Relaxed structures from a DFT study of interstitial F next to interstitial H in HfO2 (P21/c)

They can include metastable forms and reference structures, such as a clean host or a free molecule. Learned potentials proposed many of the starting structures, and made any amorphous part.

A periodic cell (FHHf48O96, charge +1, net moment 1 μB), relaxed in HSE06:
146
Lattice="-4.2463 10.3485 -5.2284 4.2463 10.3485 5.2284 11.134 -5.1742 -5.2284" pbc="T T T"
Hf 7.755 7.605 -8.902
F 8.537 5.623 -8.291
O 6.186 6.461 -7.937
O 6.644 3.889 -7.73
O 6.697 9.105 -7.742
O 8.517 1.729 -7.035
O 3.389 6.884 -7.04
Hf 5.094 2.791 -6.759
Hf 5.104 7.958 -6.751
O 8.329 7.245 -6.686
Hf -0.019 7.989 -6.749
Hf 7.336 0.217 -6.317
Hf 7.336 5.331 -6.333
Hf 2.207 5.391 -6.314
Hf 2.236 10.562 -6.321
Hf 7.339 10.606 -6.314
H 8.036 8.004 -6.164
O 9.063 -0.873 -6.029
O 3.918 4.287 -6.016
O 9.078 4.322 -6.042
O -1.244 9.459 -5.992
O 3.942 9.464 -6.015
O 9.093 9.527 -6.024
O 0.7 11.671 -5.353
O 10.946 -3.866 -5.314
O 5.767 1.336 -5.343
O 10.898 1.325 -5.345
O 0.642 6.514 -5.339
O 5.761 6.49 -5.335
O 10.892 6.523 -5.344
O 5.771 11.68 -5.343
O 10.905 11.7 -5.334
O 6.26 3.853 -5.136
O 1.092 9.037 -5.096
O 6.289 8.996 -5.133
O -1.895 11.656 -4.874
O 8.079 0.875 -4.433
O 2.953 6.049 -4.426
O 8.054 5.993 -4.396
O 2.983 11.216 -4.424
O 8.082 11.234 -4.426
Hf -0.46 10.128 -4.152
Hf 9.786 -0.204 -4.141
Hf 4.669 4.961 -4.146
Hf 9.795 4.959 -4.132
Hf 4.689 10.119 -4.142
Hf 9.793 10.145 -4.127
Hf 9.801 15.312 -4.13
Hf 6.902 2.373 -3.706
Hf 12.021 2.379 -3.709
Hf 1.772 7.546 -3.698
Hf 6.894 7.517 -3.681
Hf 12.035 7.544 -3.684
Hf 1.797 12.707 -3.719
Hf 6.889 12.728 -3.696
Hf 12.037 12.723 -3.702
O -1.564 8.545 -3.466
O 8.614 -1.704 -3.405
O 8.629 3.447 -3.421
O 3.484 3.463 -3.398
O 3.492 8.629 -3.414
O 8.623 8.617 -3.43
O 3.495 13.807 -3.42
O 8.598 13.82 -3.414
O -1.644 13.814 -3.328
O 5.337 1.256 -2.736
O 10.456 1.26 -2.727
O 0.213 6.418 -2.72
O 5.32 6.42 -2.715
O 10.464 6.427 -2.724
O 0.168 11.633 -2.732
O 5.322 11.597 -2.727
O 10.456 11.597 -2.725
O 5.322 16.784 -2.727
O 5.801 -1.257 -2.489
O 0.686 3.902 -2.486
O 5.808 3.912 -2.504
O 10.936 3.918 -2.499
O 0.679 9.113 -2.505
O 5.809 9.082 -2.509
O 10.935 9.088 -2.499
O 0.714 14.288 -2.5
O 5.798 14.268 -2.496
O 2.563 1.651 -1.845
O 7.651 1.708 -1.823
O 12.766 1.732 -1.815
O 2.516 6.879 -1.811
O 7.64 6.885 -1.803
O 12.785 6.875 -1.812
O 2.498 12.065 -1.818
O 7.635 12.051 -1.823
O 2.519 17.246 -1.819
Hf -0.894 2.8 -1.517
Hf 4.256 2.798 -1.523
Hf 9.359 2.807 -1.529
Hf -0.886 7.966 -1.537
Hf 4.234 7.969 -1.53
Hf 9.36 7.974 -1.526
Hf 4.227 13.148 -1.531
Hf -0.758 13.213 -1.496
Hf 1.28 0.182 -1.163
Hf 1.342 5.385 -1.084
Hf 6.459 5.383 -1.081
Hf 11.591 5.384 -1.08
Hf 1.328 10.559 -1.087
Hf 6.456 10.558 -1.092
Hf 1.358 15.767 -1.08
O 3.038 4.266 -0.774
O 8.175 4.298 -0.8
O 13.323 4.305 -0.792
O 3.044 9.473 -0.808
O 8.176 9.472 -0.802
O 3.058 14.653 -0.797
O 4.88 6.495 -0.108
O 10.02 6.507 -0.113
O 4.883 11.681 -0.118
O 0.231 3.824 0.13
O 5.362 3.839 0.117
O 10.492 3.848 0.113
O 0.237 9.018 0.11
O 5.361 9.01 0.101
O 10.49 9.021 0.117
O 0.261 14.205 0.113
O 5.364 14.192 0.118
O 0.274 19.393 0.114
O 2.071 6.038 0.807
O 7.204 6.049 0.8
O 12.34 6.06 0.799
O 2.072 11.223 0.796
O 7.2 11.233 0.79
O 2.071 16.378 0.811
Hf 3.786 4.956 1.091
Hf 8.922 4.964 1.088
Hf 3.782 10.127 1.063
Hf 8.916 10.139 1.086
Hf 3.795 15.306 1.094
Hf 6.019 7.541 1.516
Hf 11.143 7.55 1.529
Hf 6.018 12.734 1.507
O 2.604 8.636 1.808
O 7.722 8.657 1.828
O 2.621 13.804 1.828
O 4.446 6.432 2.502
O 4.455 11.597 2.496
O 4.912 9.077 2.697
Hf 3.347 7.97 3.697

A periodic cell (FHHf48O96), relaxed in HSE06:
146
Lattice="-4.2463 10.3485 -5.2284 4.2463 10.3485 5.2284 11.134 -5.1742 -5.2284" pbc="T T T"
Hf 7.824 7.51 -8.939
F 8.566 5.529 -8.019
O 6.207 6.451 -7.955
O 6.63 3.873 -7.714
O 6.688 9.124 -7.732
O 3.403 6.879 -7.051
O 8.524 1.706 -7.047
Hf 5.092 2.791 -6.755
Hf 5.127 7.962 -6.766
O 8.309 7.282 -6.653
Hf -0.018 8 -6.74
Hf 7.346 0.214 -6.312
Hf 7.355 5.323 -6.307
Hf 2.207 5.401 -6.314
Hf 2.221 10.553 -6.309
Hf 7.344 10.613 -6.327
H 7.996 8.058 -6.174
O 9.07 -0.879 -6.02
O 9.051 4.228 -5.953
O 3.912 4.29 -6.021
O 3.938 9.45 -6.011
O -1.238 9.461 -6.009
O 9.107 9.554 -6.032
O 0.692 11.68 -5.356
O 10.916 -3.867 -5.336
O 5.776 1.33 -5.347
O 10.907 1.316 -5.346
O 0.636 6.523 -5.34
O 5.769 6.493 -5.339
O 10.883 6.511 -5.343
O 5.771 11.677 -5.347
O 10.907 11.703 -5.334
O 6.245 3.845 -5.119
O 6.293 8.999 -5.131
O 1.078 9.051 -5.091
O -1.962 11.573 -4.788
O 8.094 0.877 -4.431
O 8.062 5.985 -4.381
O 2.952 6.076 -4.438
O 2.985 11.221 -4.426
O 8.08 11.233 -4.426
Hf 9.811 -0.221 -4.132
Hf 9.801 4.938 -4.113
Hf 4.664 4.968 -4.148
Hf 4.686 10.114 -4.149
Hf 9.792 10.149 -4.127
Hf -0.553 10.181 -4.149
Hf 9.805 15.306 -4.128
Hf 6.902 2.364 -3.697
Hf 12.037 2.378 -3.704
Hf 6.897 7.512 -3.685
Hf 12.035 7.542 -3.682
Hf 1.751 7.568 -3.701
Hf 1.786 12.705 -3.721
Hf 6.889 12.728 -3.703
Hf 12.032 12.725 -3.701
O -1.567 8.532 -3.467
O 8.611 -1.702 -3.407
O 3.476 3.496 -3.416
O 8.613 3.455 -3.382
O 3.479 8.641 -3.404
O 8.627 8.613 -3.439
O 3.488 13.81 -3.418
O 8.592 13.822 -3.415
O -1.633 13.81 -3.326
O 5.341 1.246 -2.743
O 10.463 1.274 -2.731
O 0.213 6.416 -2.724
O 5.319 6.419 -2.716
O 10.464 6.427 -2.718
O 0.173 11.646 -2.723
O 5.321 11.595 -2.737
O 10.453 11.593 -2.724
O 5.322 16.785 -2.724
O 5.803 -1.262 -2.488
O 0.683 3.907 -2.494
O 5.793 3.903 -2.492
O 10.934 3.918 -2.491
O 0.665 9.112 -2.481
O 5.805 9.073 -2.517
O 10.935 9.086 -2.496
O 0.713 14.292 -2.491
O 5.796 14.269 -2.502
O 2.588 1.632 -2.003
O 7.65 1.695 -1.814
O 12.778 1.743 -1.813
O 2.514 6.875 -1.813
O 7.639 6.879 -1.805
O 12.782 6.878 -1.813
O 7.636 12.047 -1.843
O 2.502 12.059 -1.821
O 2.522 17.248 -1.819
Hf -0.887 2.8 -1.52
Hf 4.218 2.779 -1.539
Hf 9.351 2.805 -1.52
Hf -0.884 7.957 -1.53
Hf 4.226 7.97 -1.53
Hf 9.361 7.968 -1.529
Hf -0.769 13.214 -1.487
Hf 4.224 13.153 -1.537
Hf 1.344 0.265 -1.146
Hf 1.341 5.377 -1.087
Hf 6.447 5.376 -1.077
Hf 11.592 5.387 -1.075
Hf 1.327 10.556 -1.087
Hf 6.457 10.556 -1.112
Hf 1.356 15.772 -1.081
O 3.029 4.252 -0.77
O 8.165 4.294 -0.788
O 13.313 4.301 -0.789
O 3.044 9.471 -0.8
O 8.177 9.462 -0.818
O 3.049 14.65 -0.799
O 4.876 6.499 -0.109
O 10.015 6.505 -0.11
O 4.885 11.679 -0.133
O 0.25 3.803 0.137
O 5.357 3.845 0.127
O 10.484 3.849 0.113
O 0.251 9.017 0.125
O 5.364 9.016 0.099
O 10.488 9.018 0.118
O 0.257 14.201 0.118
O 5.355 14.208 0.1
O 0.266 19.394 0.128
O 7.226 11.248 0.72
O 2.079 6.04 0.805
O 7.199 6.056 0.802
O 12.337 6.059 0.797
O 2.073 11.228 0.797
O 2.069 16.378 0.805
Hf 3.788 4.951 1.098
Hf 8.916 4.967 1.09
Hf 3.791 10.135 1.075
Hf 8.915 10.137 1.074
Hf 3.794 15.306 1.092
Hf 11.146 7.548 1.533
Hf 6.016 7.553 1.522
Hf 6.03 12.721 1.477
O 2.612 8.647 1.815
O 7.723 8.664 1.823
O 2.611 13.813 1.827
O 4.448 6.438 2.502
O 4.446 11.619 2.481
O 4.923 9.098 2.706
Hf 3.369 7.996 3.705

A periodic cell (FHHf48O96, charge +1, net moment 1 μB), relaxed in DD-r2SCAN (22% exact exchange):
146
Lattice="-4.2408 10.328 -5.2028 4.2408 10.328 5.2028 11.0645 -5.164 -5.2028" pbc="T T T"
Hf 7.684 7.596 -8.854
F 8.467 5.613 -8.243
O 6.129 6.448 -7.893
O 6.594 3.884 -7.696
O 6.646 9.091 -7.705
O 8.442 1.746 -6.983
O 3.336 6.893 -6.986
Hf 5.051 2.783 -6.726
Hf 5.057 7.941 -6.715
Hf -0.037 7.97 -6.716
O 8.263 7.235 -6.638
Hf 7.281 0.214 -6.287
Hf 7.284 5.318 -6.303
Hf 2.175 5.377 -6.283
Hf 2.203 10.539 -6.291
Hf 7.285 10.583 -6.282
H 7.962 7.983 -6.114
O 9.016 -0.85 -6.017
O 3.897 4.301 -6.008
O 9.029 4.33 -6.022
O -1.24 9.459 -5.977
O 3.92 9.469 -6.004
O 9.044 9.526 -6.008
O 10.88 -3.854 -5.282
O 5.718 1.336 -5.313
O 10.823 1.325 -5.313
O 0.617 6.504 -5.308
O 5.714 6.481 -5.305
O 10.817 6.512 -5.311
O 0.672 11.65 -5.324
O 5.721 11.66 -5.312
O 10.83 11.681 -5.302
O 6.221 3.843 -5.115
O 1.081 9.017 -5.075
O 6.25 8.977 -5.112
O -1.899 11.624 -4.826
O 8.012 0.854 -4.393
O 2.913 6.019 -4.389
O 7.989 5.963 -4.357
O 2.939 11.174 -4.384
O 8.015 11.191 -4.386
Hf 9.727 -0.199 -4.119
Hf 4.637 4.956 -4.127
Hf 9.737 4.954 -4.11
Hf -0.462 10.107 -4.127
Hf 4.655 10.104 -4.12
Hf 9.735 10.128 -4.106
Hf 9.745 15.285 -4.109
Hf 6.856 2.373 -3.688
Hf 11.952 2.379 -3.691
Hf 1.753 7.533 -3.681
Hf 6.848 7.506 -3.661
Hf 11.965 7.533 -3.666
Hf 1.775 12.687 -3.701
Hf 6.844 12.707 -3.679
Hf 11.965 12.703 -3.683
O -1.561 8.524 -3.458
O 8.577 -1.72 -3.405
O 3.472 3.442 -3.403
O 8.592 3.421 -3.421
O 3.479 8.592 -3.415
O 8.586 8.58 -3.432
O 3.482 13.76 -3.421
O 8.563 13.772 -3.418
O -1.642 13.776 -3.318
O 5.298 1.252 -2.719
O 10.392 1.257 -2.708
O 0.197 6.406 -2.702
O 5.28 6.405 -2.697
O 10.4 6.414 -2.704
O 0.154 11.607 -2.714
O 5.281 11.573 -2.71
O 10.392 11.574 -2.706
O 5.281 16.749 -2.708
O 5.772 -1.252 -2.483
O 0.681 3.898 -2.479
O 5.778 3.906 -2.497
O 10.882 3.914 -2.491
O 0.676 9.095 -2.497
O 5.778 9.066 -2.502
O 10.881 9.073 -2.492
O 5.769 14.242 -2.49
O 0.707 14.26 -2.492
O 2.528 1.668 -1.835
O 7.594 1.726 -1.795
O 12.686 1.75 -1.787
O 2.486 6.882 -1.785
O 7.583 6.891 -1.776
O 12.704 6.884 -1.785
O 7.577 12.049 -1.798
O 2.465 12.064 -1.79
O 2.487 17.232 -1.794
Hf -0.891 2.793 -1.51
Hf 4.228 2.787 -1.521
Hf 9.31 2.799 -1.521
Hf -0.885 7.948 -1.526
Hf 4.21 7.95 -1.522
Hf 9.312 7.955 -1.519
Hf 4.203 13.12 -1.523
Hf -0.761 13.185 -1.486
Hf 1.276 0.184 -1.165
Hf 1.329 5.371 -1.078
Hf 6.422 5.368 -1.076
Hf 11.531 5.371 -1.074
Hf 1.317 10.537 -1.082
Hf 6.42 10.534 -1.089
Hf 1.346 15.734 -1.074
O 3.028 4.269 -0.782
O 8.147 4.31 -0.814
O 13.273 4.32 -0.807
O 3.04 9.474 -0.823
O 8.149 9.473 -0.819
O 3.054 14.645 -0.81
O 4.848 6.483 -0.103
O 9.965 6.496 -0.106
O 4.852 11.659 -0.114
O 0.236 3.816 0.127
O 5.34 3.829 0.111
O 10.448 3.839 0.107
O 0.244 8.999 0.105
O 5.341 8.99 0.095
O 10.446 9.001 0.111
O 0.267 14.176 0.109
O 5.343 14.164 0.111
O 0.283 19.356 0.111
O 2.05 6.009 0.82
O 7.157 6.017 0.813
O 12.27 6.03 0.813
O 2.05 11.182 0.809
O 7.156 11.192 0.795
O 2.051 16.332 0.823
Hf 3.771 4.949 1.088
Hf 8.883 4.958 1.083
Hf 3.768 10.111 1.058
Hf 8.878 10.122 1.078
Hf 3.781 15.28 1.089
Hf 5.993 7.529 1.507
Hf 11.092 7.538 1.521
Hf 5.995 12.708 1.499
O 2.612 8.599 1.782
O 7.703 8.622 1.801
O 2.626 13.759 1.802
O 4.426 6.418 2.495
O 4.429 11.574 2.486
O 4.903 9.064 2.679
Hf 3.345 7.954 3.68

A periodic cell (FHHf48O96), relaxed in DD-r2SCAN (22% exact exchange):
146
Lattice="-4.2408 10.328 -5.2028 4.2408 10.328 5.2028 11.0645 -5.164 -5.2028" pbc="T T T"
Hf 7.759 7.5 -8.894
F 8.528 5.526 -7.972
O 6.16 6.433 -7.908
O 6.586 3.868 -7.678
O 6.642 9.104 -7.696
O 8.452 1.719 -6.994
O 3.355 6.884 -6.998
Hf 5.052 2.783 -6.718
Hf 5.084 7.943 -6.729
Hf -0.036 7.981 -6.702
O 8.245 7.269 -6.599
Hf 7.292 0.21 -6.279
Hf 7.304 5.309 -6.272
Hf 2.177 5.387 -6.281
Hf 2.19 10.527 -6.274
Hf 7.291 10.587 -6.293
H 7.922 8.033 -6.119
O 9.023 -0.859 -6.005
O 3.892 4.301 -6.008
O 3.917 9.449 -5.996
O -1.239 9.457 -5.99
O 9.059 9.551 -6.013
O 9 4.23 -5.926
O 10.841 -3.857 -5.303
O 5.728 1.329 -5.313
O 10.833 1.314 -5.312
O 0.611 6.511 -5.306
O 5.723 6.482 -5.306
O 10.808 6.497 -5.308
O 0.669 11.657 -5.322
O 5.724 11.653 -5.313
O 10.833 11.683 -5.299
O 6.206 3.834 -5.095
O 1.062 9.032 -5.067
O 6.257 8.977 -5.109
O -1.97 11.554 -4.767
O 8.03 0.856 -4.389
O 2.913 6.045 -4.398
O 2.945 11.178 -4.383
O 8.014 11.189 -4.383
O 7.998 5.954 -4.338
Hf 9.753 -0.218 -4.109
Hf 9.744 4.929 -4.087
Hf 4.631 4.961 -4.125
Hf 4.655 10.096 -4.125
Hf 9.735 10.131 -4.103
Hf -0.569 10.169 -4.123
Hf 9.748 15.278 -4.105
Hf 6.857 2.362 -3.675
Hf 11.968 2.375 -3.683
Hf 6.853 7.499 -3.663
Hf 11.964 7.529 -3.662
Hf 1.73 7.556 -3.68
Hf 1.766 12.682 -3.7
Hf 6.845 12.705 -3.682
Hf 11.962 12.703 -3.679
O -1.564 8.508 -3.457
O 8.576 -1.72 -3.405
O 8.576 3.427 -3.375
O 3.464 3.471 -3.417
O 3.466 8.604 -3.402
O 8.591 8.574 -3.437
O 3.476 13.763 -3.416
O 8.559 13.772 -3.415
O -1.628 13.771 -3.311
O 5.302 1.24 -2.722
O 10.399 1.267 -2.709
O 0.198 6.401 -2.703
O 5.28 6.403 -2.696
O 10.401 6.411 -2.695
O 0.161 11.621 -2.703
O 5.282 11.57 -2.717
O 10.389 11.569 -2.702
O 5.283 16.749 -2.702
O 5.774 -1.259 -2.477
O 0.681 3.9 -2.486
O 5.763 3.895 -2.48
O 10.882 3.91 -2.479
O 0.659 9.095 -2.47
O 5.776 9.056 -2.508
O 10.882 9.069 -2.485
O 5.769 14.242 -2.493
O 0.708 14.263 -2.48
O 2.561 1.639 -1.988
O 7.594 1.71 -1.783
O 12.698 1.757 -1.783
O 2.485 6.878 -1.784
O 7.584 6.884 -1.775
O 12.701 6.884 -1.784
O 7.58 12.045 -1.812
O 2.473 12.055 -1.791
O 2.49 17.232 -1.791
Hf -0.885 2.791 -1.511
Hf 4.195 2.767 -1.529
Hf 9.304 2.794 -1.508
Hf -0.882 7.938 -1.518
Hf 4.202 7.949 -1.519
Hf 9.314 7.948 -1.518
Hf 4.201 13.124 -1.527
Hf -0.771 13.184 -1.474
Hf 1.331 0.262 -1.142
Hf 1.33 5.361 -1.079
Hf 6.411 5.361 -1.07
Hf 11.532 5.372 -1.067
Hf 1.316 10.532 -1.08
Hf 6.423 10.531 -1.106
Hf 1.345 15.737 -1.073
O 3.022 4.253 -0.776
O 8.138 4.305 -0.798
O 13.261 4.312 -0.8
O 3.041 9.47 -0.811
O 8.152 9.463 -0.831
O 3.046 14.64 -0.81
O 4.845 6.486 -0.101
O 9.961 6.494 -0.101
O 4.855 11.657 -0.126
O 0.257 3.794 0.133
O 5.337 3.834 0.125
O 10.441 3.838 0.111
O 0.258 8.995 0.124
O 5.345 8.995 0.095
O 10.445 8.997 0.116
O 0.264 14.169 0.116
O 5.336 14.178 0.096
O 0.276 19.358 0.126
O 7.181 11.205 0.732
O 2.059 6.009 0.821
O 7.154 6.024 0.819
O 12.267 6.026 0.815
O 2.053 11.185 0.813
O 2.05 16.329 0.82
Hf 3.775 4.942 1.098
Hf 8.878 4.96 1.089
Hf 3.778 10.117 1.071
Hf 8.878 10.119 1.071
Hf 3.781 15.279 1.089
Hf 5.99 7.54 1.516
Hf 11.095 7.536 1.528
Hf 6.004 12.698 1.468
O 2.62 8.608 1.792
O 7.704 8.628 1.801
O 2.617 13.767 1.803
O 4.428 6.422 2.498
O 4.424 11.594 2.475
O 4.913 9.081 2.69
Hf 3.367 7.976 3.69

A periodic cell (FHHf48O96, charge +1, net moment 1 μB), relaxed in r2SCAN:
146
Lattice="-4.2421 10.3633 -5.2226 4.2421 10.3633 5.2226 11.0983 -5.1817 -5.2226" pbc="T T T"
Hf 7.732 7.605 -8.901
F 8.522 5.621 -8.265
O 6.161 6.465 -7.928
O 6.625 3.895 -7.721
O 6.68 9.121 -7.737
O 8.475 1.75 -7.009
O 3.361 6.915 -7.013
Hf 5.074 2.797 -6.747
O 8.298 7.256 -6.666
Hf -0.026 8.005 -6.736
Hf 5.087 7.971 -6.744
Hf 7.306 0.219 -6.311
Hf 7.31 5.337 -6.326
Hf 2.189 5.404 -6.309
Hf 2.219 10.577 -6.314
Hf 7.311 10.621 -6.31
H 7.988 8.012 -6.144
O 9.045 -0.854 -6.042
O 3.911 4.315 -6.03
O 9.056 4.339 -6.042
O -1.246 9.486 -6.002
O 3.938 9.496 -6.028
O 9.076 9.561 -6.034
O 10.894 -3.87 -5.307
O 5.736 1.341 -5.334
O 10.854 1.328 -5.337
O 0.623 6.53 -5.33
O 5.732 6.502 -5.328
O 10.847 6.534 -5.334
O 0.688 11.694 -5.346
O 5.74 11.698 -5.335
O 10.861 11.723 -5.324
O 6.245 3.856 -5.13
O 6.278 9.005 -5.131
O 1.083 9.055 -5.091
O -1.903 11.682 -4.885
O 8.042 0.856 -4.407
O 2.926 6.043 -4.402
O 8.018 5.985 -4.371
O 2.96 11.213 -4.398
O 8.042 11.229 -4.4
Hf 9.762 -0.208 -4.133
Hf 4.652 4.969 -4.14
Hf 9.769 4.965 -4.122
Hf 4.676 10.132 -4.136
Hf -0.485 10.157 -4.15
Hf 9.765 10.158 -4.12
Hf 9.77 15.332 -4.121
Hf 6.878 2.374 -3.703
Hf 11.982 2.381 -3.708
Hf 6.868 7.526 -3.678
Hf 1.754 7.562 -3.697
Hf 11.996 7.553 -3.682
Hf 1.784 12.723 -3.716
Hf 6.863 12.744 -3.695
Hf 11.996 12.741 -3.697
O -1.561 8.549 -3.476
O 8.6 -1.727 -3.422
O 8.614 3.434 -3.433
O 3.48 3.452 -3.414
O 3.489 8.624 -3.429
O 8.609 8.611 -3.445
O 3.494 13.808 -3.436
O 8.584 13.818 -3.43
O -1.636 13.825 -3.333
O 5.313 1.255 -2.731
O 10.416 1.26 -2.721
O 0.198 6.426 -2.715
O 5.292 6.427 -2.71
O 10.423 6.435 -2.716
O 5.294 11.612 -2.722
O 10.415 11.612 -2.717
O 0.154 11.652 -2.728
O 5.294 16.807 -2.72
O 5.792 -1.256 -2.488
O 0.692 3.91 -2.487
O 5.797 3.92 -2.502
O 10.915 3.927 -2.498
O 0.678 9.131 -2.503
O 5.8 9.098 -2.509
O 10.914 9.104 -2.497
O 0.72 14.312 -2.498
O 5.79 14.292 -2.496
O 2.561 1.655 -1.848
O 7.617 1.731 -1.799
O 12.719 1.754 -1.793
O 2.494 6.909 -1.79
O 7.606 6.916 -1.781
O 12.738 6.906 -1.79
O 2.477 12.103 -1.796
O 7.598 12.089 -1.8
O 2.498 17.29 -1.798
Hf -0.891 2.807 -1.513
Hf 4.253 2.806 -1.517
Hf 9.336 2.813 -1.524
Hf -0.882 7.98 -1.532
Hf 4.222 7.983 -1.527
Hf 9.337 7.989 -1.521
Hf -0.755 13.235 -1.49
Hf 4.216 13.171 -1.53
Hf 1.267 0.187 -1.161
Hf 1.334 5.394 -1.085
Hf 6.438 5.394 -1.081
Hf 11.555 5.394 -1.08
Hf 1.318 10.577 -1.09
Hf 6.433 10.575 -1.094
Hf 1.349 15.793 -1.08
O 3.038 4.283 -0.789
O 8.165 4.325 -0.818
O 13.299 4.331 -0.81
O 3.047 9.507 -0.827
O 8.166 9.507 -0.821
O 3.061 14.695 -0.815
O 4.857 6.508 -0.106
O 9.984 6.52 -0.109
O 4.86 11.703 -0.116
O 0.244 3.824 0.126
O 5.359 3.844 0.116
O 10.474 3.851 0.111
O 0.248 9.029 0.108
O 5.357 9.022 0.098
O 10.471 9.033 0.115
O 0.273 14.224 0.114
O 5.359 14.213 0.113
O 0.284 19.423 0.116
O 2.056 6.03 0.823
O 7.175 6.04 0.819
O 12.294 6.048 0.82
O 2.056 11.221 0.815
O 7.171 11.233 0.808
O 2.055 16.386 0.829
Hf 3.78 4.962 1.095
Hf 8.904 4.971 1.089
Hf 3.776 10.14 1.065
Hf 8.897 10.153 1.088
Hf 3.787 15.33 1.095
Hf 6.002 7.552 1.513
Hf 11.112 7.56 1.526
Hf 5.996 12.756 1.496
O 2.611 8.629 1.786
O 7.716 8.652 1.808
O 2.629 13.806 1.806
O 4.428 6.439 2.503
O 4.44 11.615 2.495
O 4.91 9.092 2.691
Hf 3.346 7.985 3.696

A periodic cell (FHHf48O96), relaxed in r2SCAN:
146
Lattice="-4.2421 10.3633 -5.2226 4.2421 10.3633 5.2226 11.0983 -5.1817 -5.2226" pbc="T T T"
Hf 7.791 7.52 -8.926
F 8.551 5.541 -8.006
O 6.179 6.454 -7.939
O 6.614 3.88 -7.704
O 6.671 9.137 -7.723
O 8.485 1.725 -7.019
O 3.374 6.908 -7.021
Hf 5.108 7.974 -6.753
Hf 5.074 2.797 -6.741
Hf -0.023 8.013 -6.727
O 8.278 7.291 -6.625
Hf 7.317 0.216 -6.305
Hf 7.329 5.329 -6.296
Hf 2.19 5.41 -6.307
Hf 2.204 10.568 -6.301
Hf 7.317 10.628 -6.319
H 7.951 8.063 -6.141
O 9.052 -0.862 -6.03
O 9.029 4.244 -5.951
O 3.909 4.318 -6.034
O -1.233 9.491 -6.016
O 3.933 9.481 -6.021
O 9.09 9.585 -6.038
O 10.872 -3.87 -5.325
O 5.746 1.334 -5.336
O 10.863 1.319 -5.334
O 0.618 6.535 -5.328
O 5.741 6.504 -5.328
O 10.838 6.52 -5.331
O 0.677 11.699 -5.347
O 5.742 11.694 -5.336
O 10.863 11.724 -5.321
O 6.232 3.846 -5.111
O 6.282 9.007 -5.126
O 1.076 9.063 -5.083
O -1.963 11.593 -4.782
O 8.057 0.859 -4.404
O 8.026 5.974 -4.351
O 2.928 6.066 -4.412
O 2.961 11.216 -4.398
O 8.042 11.226 -4.397
Hf 9.784 -0.224 -4.123
Hf 9.776 4.942 -4.101
Hf 4.65 4.974 -4.139
Hf 4.673 10.125 -4.139
Hf -0.561 10.198 -4.139
Hf 9.766 10.16 -4.117
Hf 9.779 15.326 -4.118
Hf 6.877 2.365 -3.691
Hf 11.999 2.378 -3.699
Hf 6.872 7.52 -3.678
Hf 11.997 7.55 -3.678
Hf 1.738 7.577 -3.696
Hf 1.775 12.72 -3.716
Hf 6.865 12.743 -3.698
Hf 11.993 12.742 -3.695
O -1.564 8.537 -3.473
O 8.614 8.603 -3.451
O 8.598 -1.726 -3.42
O 8.599 3.439 -3.39
O 3.477 3.481 -3.434
O 3.478 8.633 -3.417
O 3.488 13.81 -3.431
O 8.582 13.818 -3.431
O -1.628 13.82 -3.326
O 5.316 1.243 -2.736
O 10.424 1.272 -2.722
O 0.2 6.423 -2.716
O 5.293 6.424 -2.708
O 10.426 6.432 -2.708
O 5.294 11.608 -2.73
O 10.414 11.607 -2.714
O 0.162 11.661 -2.716
O 5.296 16.806 -2.715
O 5.795 -1.263 -2.484
O 0.69 3.914 -2.492
O 5.784 3.909 -2.488
O 10.915 3.925 -2.487
O 0.668 9.128 -2.478
O 5.797 9.087 -2.515
O 10.915 9.101 -2.492
O 0.719 14.313 -2.487
O 5.789 14.291 -2.5
O 2.571 1.649 -1.992
O 7.617 1.716 -1.788
O 12.732 1.763 -1.788
O 2.495 6.902 -1.789
O 7.606 6.907 -1.779
O 12.736 6.907 -1.788
O 2.483 12.096 -1.796
O 7.601 12.086 -1.817
O 2.501 17.291 -1.796
Hf -0.883 2.806 -1.514
Hf 4.21 2.783 -1.534
Hf 9.329 2.809 -1.512
Hf -0.879 7.969 -1.522
Hf 4.216 7.981 -1.523
Hf 9.339 7.98 -1.522
Hf -0.766 13.233 -1.478
Hf 4.215 13.174 -1.531
Hf 1.334 0.269 -1.147
Hf 1.333 5.385 -1.084
Hf 6.426 5.384 -1.075
Hf 11.559 5.395 -1.073
Hf 1.32 10.573 -1.086
Hf 6.437 10.572 -1.112
Hf 1.349 15.796 -1.078
O 3.029 4.269 -0.781
O 8.156 4.32 -0.803
O 13.291 4.327 -0.805
O 3.047 9.502 -0.816
O 8.17 9.496 -0.837
O 3.053 14.69 -0.815
O 4.853 6.509 -0.103
O 9.981 6.517 -0.104
O 4.862 11.697 -0.129
O 0.26 3.806 0.137
O 5.353 3.847 0.128
O 10.468 3.851 0.114
O 0.262 9.025 0.126
O 5.361 9.025 0.098
O 10.472 9.027 0.118
O 0.27 14.217 0.12
O 5.352 14.227 0.098
O 0.279 19.423 0.13
O 7.197 11.242 0.738
O 2.064 6.03 0.826
O 7.171 6.044 0.824
O 12.295 6.046 0.82
O 2.058 11.223 0.818
O 2.055 16.385 0.825
Hf 3.783 4.955 1.104
Hf 8.899 4.972 1.095
Hf 3.787 10.146 1.077
Hf 8.898 10.148 1.077
Hf 3.789 15.326 1.095
Hf 6 7.561 1.521
Hf 11.116 7.556 1.533
Hf 6.014 12.736 1.472
O 2.621 8.638 1.797
O 7.717 8.657 1.805
O 2.619 13.813 1.808
O 4.431 6.444 2.506
O 4.427 11.633 2.482
O 4.924 9.113 2.703
Hf 3.371 8.009 3.706
